Relaxed structures from a DFT study of Ta at the Σ5 (210)[001] symmetric tilt grain boundary in bcc Mo

They can include metastable forms and reference structures, such as a clean host or a free molecule. Learned potentials proposed many of the starting structures, and made any amorphous part.

A periodic cell (Mo145Ta), relaxed in r2SCAN with the first 21 atoms held:
146
Lattice="12.6031 0 0 0 7.0453 0 0 0 26.1918" pbc="T T T"
Mo 9.452 1.679 0
Mo 4.401 1.765 0.131
Mo 6.965 1.769 0.29
Mo 2.405 4.184 1.033
Mo 5.536 4.225 1.046
Mo 8.645 4.182 1.039
Mo 11.814 4.15 1.012
Mo 0.781 6.439 1.406
Mo 10.29 6.401 1.434
Mo 7.126 6.347 1.508
Mo 3.927 6.376 1.476
Mo 11.779 6.347 24.684
Mo 2.375 6.376 24.716
Mo 5.52 6.439 24.786
Mo 8.614 6.401 24.758
Mo 0.765 4.225 25.146
Mo 3.897 4.184 25.158
Mo 7.091 4.15 25.18
Mo 10.26 4.182 25.152
Mo 11.94 1.769 25.902
Mo 1.901 1.765 26.061
Mo 11.821 1.419 2.275
Mo 2.431 1.408 2.368
Mo 5.534 1.386 2.481
Mo 8.665 1.392 2.45
Mo 0.816 3.526 3.028
Mo 10.244 3.526 3.041
Mo 3.979 3.535 3.07
Mo 7.097 3.527 3.089
Mo 2.383 5.664 3.697
Mo 5.533 5.657 3.742
Mo 8.685 5.655 3.721
Mo 11.839 5.665 3.66
Mo 0.805 0.693 4.402
Mo 10.269 0.69 4.423
Mo 3.952 0.696 4.45
Mo 7.108 0.696 4.466
Mo 2.381 2.831 5.137
Mo 11.835 2.829 5.109
Mo 5.532 2.838 5.194
Mo 8.683 2.832 5.167
Mo 0.809 4.935 5.813
Mo 3.958 4.941 5.847
Mo 10.26 4.933 5.822
Mo 7.108 4.944 5.86
Mo 2.383 7.044 6.53
Mo 11.836 7.043 6.504
Mo 5.531 0.002 6.584
Mo 8.685 7.045 6.558
Mo 0.806 2.103 7.231
Mo 10.261 2.103 7.25
Mo 3.952 2.11 7.272
Mo 7.106 2.114 7.281
Mo 2.381 4.212 7.922
Mo 8.686 4.215 7.95
Mo 11.837 4.21 7.893
Mo 5.533 4.218 7.984
Mo 0.805 6.352 8.637
Mo 10.252 6.351 8.642
Mo 3.968 6.356 8.669
Mo 7.106 6.357 8.686
Mo 11.822 1.394 9.341
Mo 2.392 1.392 9.364
Mo 5.538 1.381 9.43
Mo 8.675 1.387 9.391
Mo 0.789 3.496 10.018
Mo 10.272 3.518 10.021
Mo 3.944 3.52 10.05
Mo 7.114 3.527 10.061
Mo 2.375 5.627 10.637
Mo 11.824 5.641 10.601
Mo 8.725 5.644 10.71
Mo 5.529 5.628 10.823
Mo 10.224 0.688 11.62
Mo 7.076 0.622 11.688
Ta 0.821 0.663 11.672
Mo 3.99 0.655 11.666
Mo 11.805 2.845 12.063
Mo 2.364 2.893 12.073
Mo 5.52 2.908 12.085
Mo 8.699 2.879 12.063
Mo 0.64 5.218 12.841
Mo 10.664 5.323 12.946
Mo 3.125 5.416 13.1
Mo 8.174 5.311 13.211
Mo 5.615 5.288 13.385
Mo 7.067 2.837 14.144
Mo 0.786 2.884 14.11
Mo 3.963 2.88 14.139
Mo 10.192 2.887 14.134
Mo 11.815 0.621 14.516
Mo 2.323 0.667 14.547
Mo 5.485 0.708 14.599
Mo 8.681 0.677 14.565
Mo 0.792 5.632 15.392
Mo 10.174 5.643 15.463
Mo 3.938 5.657 15.556
Mo 7.069 5.665 15.577
Mo 2.361 3.524 16.145
Mo 11.788 3.527 16.131
Mo 5.505 3.524 16.189
Mo 8.624 3.518 16.168
Mo 0.763 1.387 16.773
Mo 3.917 1.396 16.824
Mo 7.069 1.395 16.84
Mo 10.22 1.388 16.795
Mo 2.336 6.361 17.525
Mo 8.651 6.354 17.544
Mo 11.796 6.357 17.504
Mo 5.495 6.355 17.565
Mo 0.769 4.22 18.211
Mo 10.222 4.218 18.236
Mo 3.92 4.218 18.272
Mo 7.071 4.214 18.295
Mo 2.343 2.115 18.925
Mo 8.643 2.107 18.943
Mo 11.794 2.114 18.911
Mo 5.494 2.107 18.961
Mo 0.768 0.004 19.61
Mo 10.218 0.003 19.63
Mo 3.918 0.005 19.662
Mo 7.07 0.003 19.684
Mo 2.344 4.946 20.348
Mo 11.796 4.945 20.331
Mo 5.496 4.938 20.383
Mo 8.646 4.939 20.368
Mo 0.766 2.838 20.998
Mo 10.218 2.835 21.021
Mo 3.917 2.835 21.056
Mo 7.067 2.833 21.084
Mo 2.349 0.698 21.746
Mo 11.795 0.697 21.726
Mo 5.496 0.696 21.79
Mo 8.635 0.694 21.77
Mo 0.77 5.657 22.45
Mo 3.921 5.664 22.496
Mo 7.068 5.669 22.53
Mo 10.22 5.659 22.469
Mo 2.326 3.536 23.123
Mo 8.662 3.53 23.149
Mo 11.811 3.53 23.102
Mo 5.489 3.526 23.165
Mo 0.766 1.387 23.711
Mo 10.24 1.397 23.74
Mo 3.868 1.408 23.822
Mo 7.081 1.422 23.917

A periodic cell (Mo145Ta), relaxed in r2SCAN with the first 21 atoms held:
146
Lattice="12.6031 0 0 0 7.0453 0 0 0 26.1918" pbc="T T T"
Mo 9.452 1.679 0
Mo 4.401 1.765 0.131
Mo 6.965 1.769 0.29
Mo 2.405 4.184 1.033
Mo 5.536 4.225 1.046
Mo 8.645 4.182 1.039
Mo 11.814 4.15 1.012
Mo 0.781 6.439 1.406
Mo 10.29 6.401 1.434
Mo 7.126 6.347 1.508
Mo 3.927 6.376 1.476
Mo 11.779 6.347 24.684
Mo 2.375 6.376 24.716
Mo 5.52 6.439 24.786
Mo 8.614 6.401 24.758
Mo 0.765 4.225 25.146
Mo 3.897 4.184 25.158
Mo 7.091 4.15 25.18
Mo 10.26 4.182 25.152
Mo 11.94 1.769 25.902
Mo 1.901 1.765 26.061
Mo 11.822 1.42 2.275
Mo 2.432 1.408 2.367
Mo 5.533 1.386 2.481
Mo 8.665 1.393 2.452
Mo 0.816 3.526 3.027
Mo 10.244 3.526 3.042
Mo 3.979 3.536 3.07
Mo 7.097 3.528 3.089
Mo 2.384 5.665 3.697
Mo 5.533 5.657 3.742
Mo 8.685 5.655 3.721
Mo 11.838 5.666 3.66
Mo 0.804 0.694 4.403
Mo 3.952 0.698 4.448
Mo 10.268 0.689 4.423
Mo 7.108 0.697 4.469
Mo 2.382 2.833 5.134
Mo 11.833 2.829 5.108
Mo 5.531 2.838 5.194
Mo 8.682 2.831 5.17
Mo 0.808 4.935 5.81
Mo 3.958 4.945 5.846
Mo 10.26 4.934 5.824
Mo 7.109 4.942 5.861
Mo 2.383 0.002 6.532
Mo 11.835 7.044 6.503
Mo 5.532 0.003 6.585
Mo 8.685 7.043 6.556
Mo 0.803 2.105 7.234
Mo 10.258 2.104 7.245
Mo 3.955 2.113 7.268
Mo 7.109 2.112 7.286
Mo 2.383 4.216 7.922
Mo 11.835 4.212 7.891
Mo 5.535 4.218 7.985
Mo 8.687 4.214 7.95
Mo 0.809 6.352 8.625
Mo 3.964 6.358 8.671
Mo 7.101 6.356 8.685
Mo 10.255 6.354 8.653
Mo 11.842 1.396 9.338
Mo 2.386 1.391 9.37
Mo 5.527 1.38 9.432
Mo 8.67 1.39 9.384
Mo 0.791 3.523 10.004
Mo 3.939 3.523 10.049
Mo 10.274 3.495 10.032
Mo 7.11 3.525 10.064
Mo 11.842 5.644 10.6
Mo 2.361 5.651 10.648
Mo 8.709 5.619 10.7
Mo 5.519 5.626 10.825
Mo 0.825 0.708 11.59
Mo 3.99 0.646 11.667
Mo 7.078 0.624 11.687
Ta 10.229 0.647 11.696
Mo 11.86 2.837 12.06
Mo 2.348 2.879 12.056
Mo 5.509 2.904 12.085
Mo 8.688 2.894 12.08
Mo 0.62 5.308 12.818
Mo 10.641 5.218 12.956
Mo 3.102 5.377 13.115
Mo 8.152 5.338 13.2
Mo 5.6 5.284 13.389
Mo 7.061 2.842 14.147
Mo 0.806 2.912 14.113
Mo 3.957 2.87 14.137
Mo 10.203 2.86 14.135
Mo 11.819 0.616 14.513
Mo 2.313 0.66 14.536
Mo 5.481 0.706 14.601
Mo 8.663 0.684 14.582
Mo 0.79 5.636 15.384
Mo 10.168 5.642 15.46
Mo 3.939 5.661 15.554
Mo 7.067 5.662 15.581
Mo 2.361 3.526 16.146
Mo 11.792 3.527 16.129
Mo 5.502 3.523 16.19
Mo 8.624 3.516 16.17
Mo 0.764 1.388 16.763
Mo 3.918 1.397 16.824
Mo 7.07 1.395 16.842
Mo 10.221 1.387 16.802
Mo 2.335 6.361 17.523
Mo 8.651 6.354 17.547
Mo 11.798 6.357 17.503
Mo 5.495 6.355 17.567
Mo 0.769 4.22 18.211
Mo 10.222 4.219 18.233
Mo 3.921 4.219 18.273
Mo 7.073 4.213 18.295
Mo 2.344 2.115 18.923
Mo 8.644 2.107 18.946
Mo 11.794 2.115 18.91
Mo 5.494 2.107 18.963
Mo 0.768 0.005 19.607
Mo 10.219 0.002 19.631
Mo 3.918 0.006 19.662
Mo 7.071 0.002 19.685
Mo 2.344 4.946 20.348
Mo 11.797 4.945 20.33
Mo 5.496 4.938 20.383
Mo 8.647 4.938 20.368
Mo 0.767 2.838 20.997
Mo 10.219 2.836 21.021
Mo 3.917 2.835 21.056
Mo 7.068 2.833 21.085
Mo 2.349 0.699 21.746
Mo 11.796 0.697 21.726
Mo 5.496 0.695 21.791
Mo 8.636 0.693 21.77
Mo 0.77 5.657 22.448
Mo 3.921 5.664 22.496
Mo 7.069 5.669 22.531
Mo 10.22 5.658 22.469
Mo 2.326 3.536 23.124
Mo 8.663 3.529 23.149
Mo 11.811 3.53 23.102
Mo 5.489 3.526 23.165
Mo 0.766 1.386 23.711
Mo 10.24 1.397 23.74
Mo 3.868 1.408 23.822
Mo 7.08 1.422 23.918

A periodic cell (Mo145Ta), relaxed in r2SCAN with the first 21 atoms held:
146
Lattice="12.6031 0 0 0 7.0453 0 0 0 26.1918" pbc="T T T"
Mo 9.452 1.679 0
Mo 4.401 1.765 0.131
Mo 6.965 1.769 0.29
Mo 2.405 4.184 1.033
Mo 5.536 4.225 1.046
Mo 8.645 4.182 1.039
Mo 11.814 4.15 1.012
Mo 0.781 6.439 1.406
Mo 10.29 6.401 1.434
Mo 7.126 6.347 1.508
Mo 3.927 6.376 1.476
Mo 11.779 6.347 24.684
Mo 2.375 6.376 24.716
Mo 5.52 6.439 24.786
Mo 8.614 6.401 24.758
Mo 0.765 4.225 25.146
Mo 3.897 4.184 25.158
Mo 7.091 4.15 25.18
Mo 10.26 4.182 25.152
Mo 11.94 1.769 25.902
Mo 1.901 1.765 26.061
Mo 11.822 1.419 2.274
Mo 2.431 1.407 2.367
Mo 5.534 1.387 2.483
Mo 8.665 1.393 2.452
Mo 0.815 3.526 3.028
Mo 10.244 3.525 3.042
Mo 3.979 3.535 3.069
Mo 7.098 3.528 3.09
Mo 2.383 5.664 3.696
Mo 5.534 5.655 3.742
Mo 8.686 5.654 3.723
Mo 11.838 5.666 3.661
Mo 0.804 0.693 4.401
Mo 3.952 0.696 4.449
Mo 10.267 0.689 4.425
Mo 7.108 0.695 4.467
Mo 2.381 2.831 5.134
Mo 11.833 2.829 5.107
Mo 5.532 2.836 5.197
Mo 8.682 2.83 5.172
Mo 0.808 4.936 5.81
Mo 3.959 4.941 5.846
Mo 10.258 4.932 5.824
Mo 7.109 4.942 5.863
Mo 2.383 0 6.531
Mo 11.833 7.044 6.506
Mo 5.533 7.044 6.582
Mo 8.685 7.042 6.558
Mo 0.805 2.104 7.229
Mo 3.957 2.109 7.272
Mo 7.107 2.112 7.28
Mo 10.256 2.101 7.251
Mo 2.383 4.213 7.921
Mo 11.835 4.209 7.897
Mo 5.536 4.217 7.982
Mo 8.684 4.216 7.954
Mo 10.255 6.348 8.646
Mo 0.805 6.351 8.626
Mo 3.963 6.354 8.668
Mo 7.106 6.357 8.699
Mo 11.835 1.387 9.349
Mo 2.375 1.388 9.37
Mo 5.524 1.383 9.419
Mo 8.688 1.387 9.386
Mo 0.79 3.518 10.003
Mo 3.935 3.519 10.049
Mo 10.279 3.511 10.024
Mo 7.114 3.511 10.07
Mo 2.358 5.647 10.64
Mo 11.837 5.656 10.615
Mo 8.745 5.622 10.722
Mo 5.496 5.603 10.808
Mo 0.826 0.701 11.592
Mo 10.227 0.668 11.626
Mo 3.989 0.648 11.665
Ta 7.084 0.603 11.742
Mo 11.841 2.816 12.051
Mo 2.337 2.868 12.058
Mo 5.494 2.914 12.096
Mo 8.726 2.872 12.073
Mo 0.665 5.28 12.807
Mo 10.711 5.274 12.971
Mo 3.15 5.377 13.093
Mo 8.215 5.271 13.237
Mo 5.638 5.289 13.386
Mo 7.061 2.827 14.143
Mo 0.785 2.901 14.111
Mo 3.947 2.873 14.14
Mo 10.203 2.86 14.14
Mo 2.303 0.645 14.529
Mo 11.819 0.606 14.507
Mo 5.465 0.708 14.605
Mo 8.677 0.678 14.577
Mo 0.775 5.625 15.375
Mo 10.169 5.638 15.469
Mo 3.929 5.654 15.551
Mo 7.062 5.661 15.583
Mo 2.352 3.52 16.143
Mo 11.783 3.52 16.13
Mo 5.499 3.521 16.19
Mo 8.619 3.512 16.172
Mo 0.759 1.379 16.762
Mo 3.912 1.393 16.823
Mo 7.063 1.391 16.843
Mo 10.213 1.381 16.8
Mo 8.645 6.349 17.548
Mo 2.329 6.356 17.521
Mo 11.793 6.351 17.502
Mo 5.489 6.351 17.565
Mo 0.764 4.216 18.21
Mo 10.215 4.214 18.236
Mo 3.916 4.215 18.271
Mo 7.065 4.209 18.296
Mo 2.338 2.112 18.923
Mo 8.638 2.103 18.946
Mo 11.79 2.11 18.91
Mo 5.489 2.104 18.962
Mo 0.764 0.001 19.607
Mo 10.214 7.044 19.632
Mo 3.913 0.002 19.66
Mo 7.065 7.045 19.685
Mo 2.34 4.943 20.347
Mo 11.793 4.941 20.33
Mo 5.492 4.935 20.383
Mo 8.643 4.935 20.369
Mo 0.763 2.835 20.997
Mo 10.215 2.832 21.021
Mo 3.913 2.832 21.055
Mo 7.064 2.829 21.085
Mo 2.346 0.696 21.745
Mo 11.793 0.695 21.726
Mo 5.492 0.693 21.79
Mo 8.632 0.691 21.77
Mo 0.767 5.655 22.448
Mo 3.918 5.663 22.495
Mo 7.066 5.667 22.531
Mo 10.217 5.656 22.469
Mo 2.324 3.535 23.123
Mo 8.661 3.528 23.149
Mo 11.809 3.528 23.102
Mo 5.487 3.525 23.165
Mo 0.764 1.385 23.71
Mo 10.238 1.395 23.74
Mo 3.867 1.407 23.822
Mo 7.078 1.421 23.918

A periodic cell (Mo145Ta), relaxed in r2SCAN with the first 21 atoms held:
146
Lattice="12.6031 0 0 0 7.0453 0 0 0 26.1918" pbc="T T T"
Mo 9.452 1.679 0
Mo 4.401 1.765 0.131
Mo 6.965 1.769 0.29
Mo 2.405 4.184 1.033
Mo 5.536 4.225 1.046
Mo 8.645 4.182 1.039
Mo 11.814 4.15 1.012
Mo 0.781 6.439 1.406
Mo 10.29 6.401 1.434
Mo 7.126 6.347 1.508
Mo 3.927 6.376 1.476
Mo 11.779 6.347 24.684
Mo 2.375 6.376 24.716
Mo 5.52 6.439 24.786
Mo 8.614 6.401 24.758
Mo 0.765 4.225 25.146
Mo 3.897 4.184 25.158
Mo 7.091 4.15 25.18
Mo 10.26 4.182 25.152
Mo 11.94 1.769 25.902
Mo 1.901 1.765 26.061
Mo 11.818 1.419 2.273
Mo 2.425 1.41 2.37
Mo 8.66 1.393 2.449
Mo 5.528 1.388 2.482
Mo 0.811 3.529 3.03
Mo 10.241 3.526 3.04
Mo 3.972 3.537 3.072
Mo 7.091 3.528 3.087
Mo 2.376 5.667 3.701
Mo 5.524 5.657 3.742
Mo 8.679 5.655 3.717
Mo 11.833 5.667 3.661
Mo 0.799 0.696 4.407
Mo 10.262 0.69 4.419
Mo 3.942 0.699 4.451
Mo 7.098 0.697 4.465
Mo 2.372 2.834 5.145
Mo 11.826 2.83 5.106
Mo 5.518 2.838 5.197
Mo 8.672 2.833 5.162
Mo 0.799 4.935 5.815
Mo 10.25 4.937 5.818
Mo 3.943 4.944 5.852
Mo 7.093 4.944 5.857
Mo 2.368 0.001 6.541
Mo 8.669 0.002 6.547
Mo 11.828 0.001 6.507
Mo 5.511 0.002 6.582
Mo 0.795 2.106 7.243
Mo 10.246 2.105 7.238
Mo 3.938 2.116 7.272
Mo 7.088 2.112 7.28
Mo 2.367 4.219 7.941
Mo 8.667 4.216 7.933
Mo 11.822 4.21 7.895
Mo 5.513 4.221 7.982
Mo 0.792 6.351 8.637
Mo 10.241 6.354 8.633
Mo 3.939 6.36 8.692
Mo 7.082 6.359 8.675
Mo 2.354 1.388 9.376
Mo 5.516 1.388 9.42
Mo 8.667 1.392 9.379
Mo 11.811 1.39 9.35
Mo 0.76 3.515 10.017
Mo 10.248 3.521 10.009
Mo 3.924 3.514 10.063
Mo 7.103 3.524 10.055
Mo 11.809 5.659 10.609
Mo 2.299 5.627 10.713
Mo 8.686 5.653 10.651
Mo 5.547 5.609 10.808
Mo 0.81 0.679 11.62
Mo 10.213 0.701 11.599
Ta 3.952 0.609 11.734
Mo 7.048 0.648 11.673
Mo 11.796 2.824 12.053
Mo 2.307 2.88 12.066
Mo 5.535 2.92 12.097
Mo 8.695 2.864 12.063
Mo 10.383 5.278 12.817
Mo 0.337 5.296 12.956
Mo 7.895 5.364 13.104
Mo 2.827 5.282 13.228
Mo 5.401 5.296 13.387
Mo 3.959 2.835 14.14
Mo 0.815 2.875 14.132
Mo 7.071 2.871 14.146
Mo 10.23 2.9 14.117
Mo 11.798 0.611 14.505
Mo 8.709 0.65 14.539
Mo 2.334 0.685 14.565
Mo 5.546 0.713 14.607
Mo 10.228 5.629 15.383
Mo 0.84 5.645 15.461
Mo 3.952 5.666 15.579
Mo 7.084 5.657 15.556
Mo 11.823 3.525 16.129
Mo 2.386 3.52 16.163
Mo 5.508 3.525 16.192
Mo 8.653 3.52 16.154
Mo 0.787 1.39 16.789
Mo 3.941 1.397 16.836
Mo 7.093 1.393 16.831
Mo 10.241 1.381 16.77
Mo 2.358 6.357 17.536
Mo 8.674 6.355 17.532
Mo 11.813 6.356 17.502
Mo 5.519 6.355 17.566
Mo 0.788 4.219 18.227
Mo 10.239 4.218 18.218
Mo 3.942 4.216 18.285
Mo 7.092 4.216 18.282
Mo 2.361 2.109 18.934
Mo 8.661 2.111 18.935
Mo 11.808 2.114 18.909
Mo 5.515 2.107 18.963
Mo 0.78 0.003 19.62
Mo 10.231 0.002 19.617
Mo 3.938 0.003 19.668
Mo 7.091 0.004 19.678
Mo 11.806 4.944 20.33
Mo 2.358 4.943 20.354
Mo 5.514 4.938 20.383
Mo 8.661 4.94 20.361
Mo 0.776 2.837 21.004
Mo 10.228 2.836 21.014
Mo 3.931 2.834 21.062
Mo 7.082 2.833 21.078
Mo 11.802 0.697 21.725
Mo 2.36 0.696 21.751
Mo 5.509 0.695 21.791
Mo 8.647 0.695 21.764
Mo 0.778 5.656 22.453
Mo 3.933 5.663 22.5
Mo 7.08 5.67 22.526
Mo 10.228 5.658 22.464
Mo 2.332 3.534 23.127
Mo 8.669 3.531 23.145
Mo 11.816 3.529 23.102
Mo 5.497 3.526 23.165
Mo 0.77 1.387 23.711
Mo 10.244 1.396 23.738
Mo 3.876 1.407 23.825
Mo 7.088 1.422 23.915

A periodic cell (Mo145Ta), relaxed in r2SCAN with the first 21 atoms held:
146
Lattice="12.6031 0 0 0 7.0453 0 0 0 26.1918" pbc="T T T"
Mo 9.452 1.679 0
Mo 4.401 1.765 0.131
Mo 6.965 1.769 0.29
Mo 2.405 4.184 1.033
Mo 5.536 4.225 1.046
Mo 8.645 4.182 1.039
Mo 11.814 4.15 1.012
Mo 0.781 6.439 1.406
Mo 10.29 6.401 1.434
Mo 7.126 6.347 1.508
Mo 3.927 6.376 1.476
Mo 11.779 6.347 24.684
Mo 2.375 6.376 24.716
Mo 5.52 6.439 24.786
Mo 8.614 6.401 24.758
Mo 0.765 4.225 25.146
Mo 3.897 4.184 25.158
Mo 7.091 4.15 25.18
Mo 10.26 4.182 25.152
Mo 11.94 1.769 25.902
Mo 1.901 1.765 26.061
Mo 11.822 1.419 2.276
Mo 2.43 1.409 2.372
Mo 5.534 1.386 2.482
Mo 8.664 1.394 2.454
Mo 0.816 3.526 3.026
Mo 10.244 3.526 3.04
Mo 3.978 3.535 3.07
Mo 7.097 3.528 3.089
Mo 2.384 5.664 3.7
Mo 5.533 5.656 3.744
Mo 8.685 5.655 3.723
Mo 11.839 5.667 3.664
Mo 0.805 0.694 4.402
Mo 3.952 0.697 4.447
Mo 10.268 0.689 4.421
Mo 7.107 0.696 4.465
Mo 2.382 2.834 5.142
Mo 11.833 2.83 5.11
Mo 5.53 2.84 5.195
Mo 8.68 2.834 5.173
Mo 0.808 4.936 5.812
Mo 3.957 4.945 5.842
Mo 10.259 4.934 5.822
Mo 7.107 4.945 5.856
Mo 2.379 0.003 6.532
Mo 11.834 0.002 6.509
Mo 5.529 0.005 6.591
Mo 8.687 0.001 6.554
Mo 0.801 2.104 7.233
Mo 10.261 2.103 7.246
Mo 3.944 2.12 7.262
Mo 7.114 2.12 7.274
Mo 2.38 4.223 7.929
Mo 11.834 4.213 7.897
Mo 5.532 4.217 7.991
Mo 8.685 4.223 7.953
Mo 0.801 6.351 8.632
Mo 10.258 6.351 8.645
Mo 3.948 6.339 8.666
Mo 7.118 6.338 8.679
Mo 2.376 1.39 9.373
Mo 8.683 1.387 9.391
Mo 11.83 1.391 9.354
Ta 5.53 1.383 9.46
Mo 0.782 3.518 10.009
Mo 10.275 3.513 10.024
Mo 3.929 3.535 10.07
Mo 7.123 3.537 10.083
Mo 11.83 5.659 10.611
Mo 2.348 5.647 10.663
Mo 8.728 5.642 10.71
Mo 5.529 5.636 10.843
Mo 0.822 0.697 11.599
Mo 10.228 0.678 11.62
Mo 3.977 0.617 11.705
Mo 7.082 0.598 11.722
Mo 11.829 2.818 12.055
Mo 2.33 2.864 12.062
Mo 5.513 2.931 12.095
Mo 8.714 2.859 12.07
Mo 0.589 5.282 12.835
Mo 10.617 5.276 12.93
Mo 3.068 5.341 13.131
Mo 8.123 5.291 13.196
Mo 5.574 5.288 13.408
Mo 7.062 2.828 14.147
Mo 0.797 2.894 14.116
Mo 3.958 2.853 14.142
Mo 10.205 2.868 14.133
Mo 11.814 0.603 14.503
Mo 2.314 0.653 14.537
Mo 5.489 0.706 14.616
Mo 8.681 0.663 14.563
Mo 0.798 5.631 15.393
Mo 10.173 5.635 15.448
Mo 3.937 5.657 15.565
Mo 7.068 5.659 15.581
Mo 2.364 3.52 16.146
Mo 11.793 3.523 16.127
Mo 5.503 3.521 16.194
Mo 8.626 3.511 16.165
Mo 0.765 1.383 16.767
Mo 3.919 1.394 16.829
Mo 7.072 1.391 16.843
Mo 10.221 1.382 16.792
Mo 2.335 6.357 17.526
Mo 8.654 6.35 17.544
Mo 11.798 6.353 17.499
Mo 5.497 6.352 17.57
Mo 0.77 4.217 18.213
Mo 10.223 4.215 18.231
Mo 3.922 4.215 18.277
Mo 7.074 4.21 18.295
Mo 2.344 2.112 18.925
Mo 8.646 2.105 18.943
Mo 11.795 2.112 18.909
Mo 5.496 2.105 18.965
Mo 0.768 0.002 19.609
Mo 10.22 0 19.628
Mo 3.919 0.002 19.665
Mo 7.073 0 19.685
Mo 2.345 4.943 20.349
Mo 11.797 4.943 20.329
Mo 5.498 4.936 20.385
Mo 8.649 4.936 20.367
Mo 0.767 2.836 20.998
Mo 10.219 2.833 21.02
Mo 3.918 2.833 21.058
Mo 7.069 2.83 21.085
Mo 2.349 0.697 21.747
Mo 11.796 0.696 21.725
Mo 5.497 0.693 21.791
Mo 8.637 0.692 21.769
Mo 0.77 5.656 22.449
Mo 3.921 5.663 22.497
Mo 7.07 5.668 22.531
Mo 10.22 5.657 22.468
Mo 2.326 3.534 23.125
Mo 8.663 3.529 23.149
Mo 11.811 3.529 23.101
Mo 5.49 3.525 23.166
Mo 0.766 1.386 23.711
Mo 10.24 1.395 23.74
Mo 3.869 1.407 23.823
Mo 7.081 1.421 23.918

A periodic cell (Mo145Ta), relaxed in r2SCAN with the first 21 atoms held:
146
Lattice="12.6031 0 0 0 7.0453 0 0 0 26.1918" pbc="T T T"
Mo 9.452 1.679 0
Mo 4.401 1.765 0.131
Mo 6.965 1.769 0.29
Mo 2.405 4.184 1.033
Mo 5.536 4.225 1.046
Mo 8.645 4.182 1.039
Mo 11.814 4.15 1.012
Mo 0.781 6.439 1.406
Mo 10.29 6.401 1.434
Mo 7.126 6.347 1.508
Mo 3.927 6.376 1.476
Mo 11.779 6.347 24.684
Mo 2.375 6.376 24.716
Mo 5.52 6.439 24.786
Mo 8.614 6.401 24.758
Mo 0.765 4.225 25.146
Mo 3.897 4.184 25.158
Mo 7.091 4.15 25.18
Mo 10.26 4.182 25.152
Mo 11.94 1.769 25.902
Mo 1.901 1.765 26.061
Mo 11.813 1.423 2.283
Mo 2.424 1.408 2.365
Mo 5.53 1.39 2.484
Mo 8.66 1.394 2.453
Mo 0.807 3.526 3.026
Mo 10.239 3.529 3.047
Mo 3.973 3.534 3.064
Mo 7.094 3.529 3.089
Mo 2.372 5.665 3.694
Mo 5.527 5.657 3.739
Mo 8.679 5.658 3.729
Mo 11.827 5.668 3.668
Mo 0.792 0.695 4.401
Mo 3.941 0.695 4.441
Mo 10.257 0.694 4.427
Mo 7.102 0.697 4.466
Mo 2.367 2.833 5.13
Mo 11.819 2.835 5.12
Mo 5.524 2.84 5.192
Mo 8.674 2.837 5.177
Mo 0.79 4.938 5.811
Mo 3.946 4.942 5.839
Mo 10.247 4.941 5.826
Mo 7.1 4.945 5.857
Mo 2.362 0.004 6.526
Mo 11.818 0.005 6.512
Mo 5.519 0.004 6.566
Mo 8.675 0.003 6.582
Mo 0.789 2.105 7.232
Mo 3.935 2.107 7.257
Mo 7.085 2.12 7.274
Mo 10.252 2.12 7.252
Mo 2.362 4.215 7.907
Mo 11.816 4.224 7.916
Mo 5.517 4.225 7.966
Mo 8.669 4.216 7.98
Mo 0.786 6.353 8.631
Mo 7.077 6.338 8.681
Mo 10.246 6.339 8.653
Mo 3.938 6.355 8.656
Mo 2.357 1.393 9.362
Mo 5.508 1.387 9.402
Mo 11.812 1.393 9.363
Ta 8.66 1.385 9.452
Mo 0.794 3.52 10.008
Mo 3.909 3.515 10.033
Mo 7.067 3.538 10.082
Mo 10.26 3.535 10.061
Mo 2.355 5.659 10.616
Mo 5.458 5.639 10.731
Mo 11.833 5.654 10.652
Mo 8.671 5.637 10.827
Mo 0.763 0.702 11.595
Mo 3.96 0.677 11.635
Mo 7.096 0.594 11.722
Mo 10.204 0.627 11.695
Mo 2.347 2.827 12.057
Mo 5.469 2.867 12.072
Mo 8.673 2.932 12.092
Mo 11.847 2.857 12.062
Mo 0.929 5.279 12.816
Mo 3.492 5.297 12.966
Mo 11.047 5.335 13.106
Mo 5.981 5.294 13.232
Mo 8.547 5.291 13.392
Mo 7.104 2.827 14.145
Mo 0.776 2.894 14.114
Mo 3.969 2.873 14.136
Mo 10.209 2.855 14.142
Mo 2.348 0.609 14.508
Mo 11.854 0.643 14.528
Mo 5.486 0.673 14.572
Mo 8.681 0.701 14.608
Mo 0.779 5.627 15.378
Mo 3.991 5.64 15.474
Mo 7.093 5.66 15.587
Mo 10.224 5.653 15.552
Mo 2.371 3.523 16.132
Mo 11.8 3.52 16.14
Mo 5.533 3.511 16.173
Mo 8.652 3.521 16.188
Mo 0.791 1.38 16.763
Mo 3.937 1.385 16.804
Mo 7.085 1.392 16.843
Mo 10.241 1.392 16.819
Mo 2.363 6.354 17.508
Mo 11.826 6.356 17.517
Mo 5.505 6.351 17.553
Mo 8.663 6.353 17.563
Mo 0.79 4.217 18.209
Mo 3.938 4.216 18.248
Mo 7.084 4.211 18.298
Mo 10.239 4.214 18.262
Mo 2.361 2.114 18.916
Mo 11.812 2.11 18.919
Mo 5.505 2.105 18.952
Mo 8.656 2.105 18.957
Mo 0.79 0.003 19.608
Mo 3.932 0.002 19.647
Mo 10.234 0.001 19.647
Mo 7.075 0 19.686
Mo 2.36 4.943 20.342
Mo 11.813 4.943 20.336
Mo 5.505 4.935 20.378
Mo 8.656 4.937 20.374
Mo 0.781 2.837 20.997
Mo 3.927 2.833 21.047
Mo 10.229 2.833 21.032
Mo 7.074 2.831 21.086
Mo 2.359 0.698 21.741
Mo 11.806 0.695 21.73
Mo 5.502 0.695 21.786
Mo 8.642 0.691 21.775
Mo 0.78 5.657 22.449
Mo 3.928 5.665 22.489
Mo 7.074 5.668 22.531
Mo 10.228 5.656 22.475
Mo 2.333 3.537 23.12
Mo 11.818 3.527 23.105
Mo 5.493 3.527 23.163
Mo 8.667 3.526 23.153
Mo 0.773 1.387 23.71
Mo 10.245 1.396 23.742
Mo 3.874 1.407 23.821
Mo 7.082 1.421 23.918
